Relaxed crystal structures

SrPdSn (Pnma), relaxed in r2SCAN:
{"group": "Pnma", "cell": {"a": 7.706, "b": 4.784, "c": 8.076}, "sites": [["Sr", "4c", 0.0229, 0.25, 0.6824], ["Pd", "4c", 0.301, 0.25, 0.3935], ["Sn", "4c", 0.1618, 0.25, 0.0749]]}

Sr2Ir2Sn (C2/c), relaxed in r2SCAN:
{"group": "C2/c", "cell": {"a": 10.235, "b": 6.141, "c": 8.073, "beta": 102.31}, "sites": [["Sr", "8f", 0.3541, 0.1376, 0.3579], ["Ir", "8f", 0.1445, 0.1549, 0.0086], ["Sn", "4e", 0, 0.0924, 0.25]]}

SrIrSn (P-62m), relaxed in r2SCAN:
{"group": "P-62m", "cell": {"a": 7.334, "c": 4.482}, "sites": [["Sr", "3f", 0.5837, 0, 0], ["Sn", "3g", 0.2474, 0, 0.5], ["Ir", "1a", 0, 0, 0], ["Ir", "2d", "1/3", "2/3", 0.5]]}

SrPtSn (P-62m), no spin, relaxed in r2SCAN:
{"group": "P-62m", "cell": {"a": 7.598, "c": 4.341}, "sites": [["Sr", "3f", 0.5846, 0, 0], ["Sn", "3g", 0.2465, 0, 0.5], ["Pt", "1a", 0, 0, 0], ["Pt", "2d", "1/3", "2/3", 0.5]]}

Sr4Pt5Sn3 (Amm2), relaxed in r2SCAN:
{"group": "Amm2", "cell": {"a": 9.198, "b": 5.845, "c": 9.962}, "sites": [["Sr", "4c", 0.1911, 0, 0.667], ["Sr", "4c", 0.3258, 0, 0.34], ["Sn", "4c", 0.2583, 0, 0.999], ["Sn", "2a", 0, 0, 0.191], ["Pt", "4d", 0, 0.2463, 0.9223], ["Pt", "2b", 0.5, 0, 0.8272], ["Pt", "4e", 0.5, 0.2567, 0.088]]}

Sr4Ir5Sn3 (Amm2), no spin, relaxed in r2SCAN:
{"group": "Amm2", "cell": {"a": 9.149, "b": 5.897, "c": 9.839}, "sites": [["Sr", "4c", 0.1825, 0, 0.667], ["Sr", "4c", 0.3289, 0, 0.3448], ["Sn", "4c", 0.28, 0, 1.0034], ["Sn", "2a", 0, 0, 0.2218], ["Ir", "4d", 0, 0.2143, 0.9324], ["Ir", "2b", 0.5, 0, 0.8207], ["Ir", "4e", 0.5, 0.2787, 0.0955]]}

Sr2IrPtSn2 (Pmc21), relaxed in r2SCAN:
{"group": "Pmc2_1", "cell": {"a": 4.682, "b": 7.991, "c": 7.71}, "sites": [["Sr", "2a", 0, 0.4321, 0.018], ["Sr", "2b", 0.5, 0.0716, 0.9749], ["Ir", "2a", 0, 0.1431, 0.2987], ["Pt", "2b", 0.5, 0.3595, 0.699], ["Sn", "2a", 0, 0.8319, 0.155], ["Sn", "2b", 0.5, 0.6824, 0.8356]]}
